Relaxed structures from a DFT study of interstitial F in amorphous In-Ga-Zn oxide (In:Ga:Zn = 2:1:3)

They can include metastable forms and reference structures, such as a clean host or a free molecule. Learned potentials proposed many of the starting structures, and made any amorphous part.

A periodic cell (FGa12In24O90Zn36, charge -1), relaxed in r2SCAN:
163
Lattice="12.6289 0 0 0 12.6289 0 0 0 12.6289" pbc="T T T"
O 8.346 2.647 0.055
O 4.948 0.728 0.172
F 3.016 2.812 0.527
O 10.237 4.912 0.524
Zn 4.201 5.426 0.473
Zn 11.829 11.92 0.535
O 5.795 4.304 0.578
O 0.199 7 0.744
O 0.459 3.821 0.794
O 7.549 7.224 0.81
O 8.685 10.326 0.794
O 0.656 0.578 0.871
Zn 11.78 8.715 1.096
In 6.616 11.371 1.071
Zn 9.085 1.325 1.171
Zn 8.895 5.946 1.591
Zn 1.481 2.314 1.7
In 1.373 5.581 1.823
O 1.933 10.2 1.788
Zn 4.41 1.116 1.925
In 11.375 3.718 1.933
Zn 1.715 12.11 2.083
O 6.076 2.234 2.242
O 4.885 6.106 2.234
In 5.923 7.904 2.187
O 10.91 11.792 2.274
O 8.109 12.627 2.267
Ga 6.101 4.163 2.44
Ga 9.227 11.102 2.41
O 6.711 9.818 2.607
O 10.011 2.307 2.703
O 5.41 12.126 2.721
O 2.764 1.159 2.829
O 7.835 4.716 2.871
O 9.695 6.875 3.047
O 11.782 8.872 2.991
O 2.512 4.24 3.115
Ga 2.428 8.941 3.071
O 4.256 9.017 3.146
O 0.104 2.417 3.165
O 12.345 5.137 3.167
O 2.17 7.102 3.162
In 11.531 0.772 3.444
Zn 11.604 6.884 3.351
Ga 4.978 10.633 3.74
O 0.603 12.106 3.703
In 6.694 0.849 3.818
Zn 8.963 3.404 3.98
O 5.074 4.121 4.029
O 9.118 10.286 4.026
Zn 3.732 2.7 4.08
In 3.755 5.85 4.057
O 6.711 7.559 4.074
Zn 12.588 10.333 4.152
Ga 7.592 9.208 4.327
In 0.941 3.894 4.536
In 8.314 6.236 4.519
Zn 10.489 8.68 4.63
O 3.476 11.383 4.581
O 1.579 9.326 4.697
In 2.155 0.398 4.786
O 7.577 2.477 5.022
O 4.943 1.406 5.071
O 6.095 10.05 5.215
O 9.662 4.692 5.322
O 11.902 6.994 5.318
O 10.918 0.447 5.39
O 2.236 2.392 5.433
O 7.777 12.427 5.41
O 8.83 8.125 5.457
O 2.091 5.513 5.622
Zn 6.045 3.689 5.667
In 1.296 7.483 5.695
O 11.45 10.008 5.728
Zn 9.943 11.347 5.697
O 12.127 3.386 5.95
O 7.152 5.234 5.975
O 4.628 6.41 5.951
Zn 5.131 8.41 6.029
Zn 11.376 5.26 6.07
In 2.715 10.561 6.349
Ga 8.05 1.327 6.42
O 1.372 12.139 6.528
Ga 11.341 1.83 6.567
O 3.343 8.66 6.679
In 6.807 11.172 6.94
Zn 8.665 4.551 7.025
In 4.673 1.223 7.138
O 9.598 1.974 7.137
Zn 6.391 6.521 7.13
O 8.908 10.543 7.146
Zn 1.553 2.457 7.295
O 4.96 3.479 7.321
In 3.515 5.207 7.337
O 4.654 11.559 7.309
O 6.654 8.481 7.419
Zn 8.748 8.477 7.368
Zn 11.893 9.167 7.444
O 6.754 0.855 7.712
O 0.832 7.943 7.695
O 12.499 1.606 8.038
O 11.595 5.455 8.007
O 8.665 6.415 7.986
O 1.89 4.157 8.237
O 2.966 1.405 8.27
In 0.628 12.141 8.531
O 8.054 3.637 8.553
O 10.472 8.309 8.627
Zn 2.691 8.528 8.575
O 2.267 10.639 8.654
O 5.766 5.901 8.841
Ga 10.325 6.477 8.81
O 11.848 10.605 8.8
In 0.788 6.044 8.934
Zn 9.089 2.142 9.006
O 2.877 6.601 8.975
Ga 4.047 11.023 9.004
Zn 9.298 10.965 8.977
O 7.104 10.915 9.053
In 6.092 3.795 9.281
Zn 6.408 9.072 9.294
Zn 3.032 2.845 9.573
O 4.476 9.297 9.595
O 9.283 0.283 9.673
Zn 12.492 3.052 9.719
Zn 7.622 6.352 9.659
In 6.821 0.133 9.951
O 4.699 12.291 10.124
Zn 4.276 6.027 10.202
O 10.599 2.653 10.34
O 4.254 4.064 10.331
O 6.47 2.089 10.421
O 12.458 0.111 10.465
O 9.964 5.821 10.501
O 0.129 7.522 10.5
In 11.538 9.293 10.476
O 0.192 4.819 10.617
O 7.383 8.039 10.591
Ga 10.791 0.808 10.69
O 1.487 2.382 10.697
O 9.62 10.189 10.735
O 7.37 4.876 10.926
In 9.219 4.011 11.398
Zn 1.302 0.735 11.644
Zn 4.515 8.802 11.561
Zn 1.626 3.95 11.828
In 11.561 6.153 11.843
O 4.896 6.901 11.831
O 2.578 8.816 11.804
Zn 1.582 7.241 11.864
Zn 9.06 11.617 11.89
Ga 4.294 11.939 11.87
O 2.465 11.786 11.958
O 7.323 12.378 11.978
In 8.634 8.639 12.1
Zn 6.612 6.03 12.219
O 10.599 8.077 12.277
O 10.351 0.377 12.444
O 12.481 10.188 12.402
In 6.291 2.345 12.476
O 5.097 10.4 12.549
O 2.42 5.606 12.553
Ga 1.725 10.197 12.552

A periodic cell (FGa12In24O90Zn36, charge -1), relaxed in HSE06:
163
Lattice="12.6289 0 0 0 12.6289 0 0 0 12.6289" pbc="T T T"
O 8.329 2.636 0.047
O 4.951 0.75 0.162
F 2.995 2.794 0.522
O 10.238 4.906 0.527
Zn 4.205 5.478 0.492
Zn 11.822 11.926 0.538
O 5.783 4.309 0.591
O 0.178 6.977 0.745
O 0.454 3.814 0.804
O 7.547 7.229 0.81
O 8.69 10.322 0.798
O 0.664 0.562 0.862
Zn 11.786 8.711 1.088
In 6.62 11.357 1.077
Zn 9.082 1.331 1.177
Zn 8.889 5.948 1.6
Zn 1.474 2.293 1.701
In 1.364 5.569 1.824
O 1.935 10.191 1.792
Zn 4.424 1.102 1.926
In 11.38 3.714 1.931
Zn 1.712 12.103 2.09
O 4.891 6.134 2.248
In 5.945 7.907 2.216
O 6.075 2.236 2.257
O 10.89 11.821 2.269
O 8.099 12.627 2.262
Ga 6.101 4.156 2.445
Ga 9.22 11.112 2.412
O 6.73 9.813 2.608
O 10.015 2.325 2.7
O 5.425 12.12 2.726
O 2.773 1.145 2.835
O 7.823 4.726 2.879
O 11.777 8.864 2.989
O 2.495 4.242 3.121
O 9.689 6.869 3.057
O 2.189 7.094 3.13
Ga 2.447 8.93 3.065
O 4.27 9.033 3.144
O 0.096 2.402 3.159
O 12.343 5.122 3.161
Zn 11.597 6.869 3.347
In 11.527 0.769 3.449
O 0.594 12.099 3.704
In 6.69 0.857 3.823
Ga 4.977 10.643 3.752
Zn 8.955 3.42 3.985
O 5.055 4.125 4.016
In 3.741 5.842 4.047
O 9.122 10.303 4.029
Zn 3.722 2.692 4.087
O 6.718 7.58 4.099
Zn 12.61 10.31 4.162
Ga 7.601 9.229 4.337
In 0.931 3.877 4.526
In 8.315 6.252 4.527
Zn 10.495 8.686 4.623
O 3.476 11.392 4.591
O 1.599 9.296 4.692
In 2.138 0.386 4.781
O 7.573 2.486 5.024
O 4.949 1.416 5.075
O 6.106 10.071 5.217
O 9.65 4.71 5.327
O 11.903 6.987 5.307
O 10.925 0.443 5.383
O 2.214 2.373 5.418
O 7.75 12.451 5.412
O 8.837 8.138 5.45
O 2.071 5.516 5.605
Zn 6.038 3.709 5.654
In 1.277 7.475 5.688
O 11.464 9.996 5.736
Zn 9.966 11.334 5.713
O 12.112 3.38 5.926
O 4.597 6.403 5.947
O 7.143 5.256 5.961
Zn 5.149 8.416 6.019
Zn 11.373 5.255 6.075
Ga 8.039 1.344 6.423
In 2.742 10.577 6.361
O 1.385 12.129 6.527
Ga 11.343 1.824 6.562
O 3.375 8.695 6.682
In 6.807 11.204 6.936
Zn 8.643 4.579 7.027
In 4.688 1.236 7.129
O 9.604 1.943 7.135
Zn 6.353 6.503 7.136
O 8.895 10.555 7.149
Zn 1.562 2.435 7.293
O 4.95 3.503 7.309
In 3.482 5.191 7.308
O 4.667 11.572 7.315
O 6.656 8.457 7.419
Zn 8.742 8.469 7.362
Zn 11.906 9.156 7.458
O 6.748 0.866 7.714
O 0.853 7.928 7.682
O 12.508 1.586 8.015
O 11.615 5.475 8.008
O 8.686 6.406 7.996
O 1.881 4.152 8.223
O 2.998 1.416 8.254
O 8.023 3.605 8.515
In 0.627 12.124 8.521
O 10.474 8.307 8.629
Zn 2.717 8.518 8.552
O 2.283 10.656 8.647
Ga 10.34 6.479 8.817
O 11.9 10.577 8.82
O 5.804 5.894 8.865
In 0.796 6.045 8.939
Zn 9.096 2.144 8.997
O 2.884 6.581 8.951
O 7.088 10.931 9.043
Ga 4.056 11.028 9.003
Zn 9.242 10.97 8.994
In 6.096 3.792 9.276
Zn 6.41 9.071 9.287
Zn 3.028 2.849 9.565
O 4.481 9.305 9.601
O 9.275 0.284 9.683
Zn 12.493 3.055 9.742
Zn 7.638 6.352 9.667
In 6.801 0.137 9.965
O 4.699 12.283 10.135
Zn 4.288 6.015 10.183
O 10.59 2.652 10.343
O 4.268 4.056 10.312
O 12.457 0.133 10.439
O 6.465 2.09 10.425
O 9.984 5.796 10.497
O 0.119 7.522 10.5
In 11.532 9.289 10.475
O 0.203 4.832 10.623
O 7.403 8.05 10.593
Ga 10.785 0.805 10.684
O 1.491 2.388 10.697
O 9.627 10.187 10.736
O 7.394 4.873 10.939
In 9.225 4.008 11.423
Zn 1.302 0.726 11.632
Zn 4.496 8.812 11.566
Zn 1.623 3.951 11.842
In 11.556 6.156 11.838
O 4.894 6.902 11.817
O 2.566 8.812 11.823
Zn 1.565 7.241 11.88
Zn 9.053 11.615 11.893
Ga 4.304 11.946 11.88
O 2.476 11.782 11.963
O 7.302 12.332 11.968
In 8.638 8.644 12.104
Zn 6.608 6.036 12.214
O 10.592 8.073 12.27
O 10.346 0.373 12.431
O 12.484 10.188 12.405
In 6.276 2.372 12.468
O 2.416 5.609 12.575
Ga 1.726 10.203 12.557
O 5.091 10.408 12.566
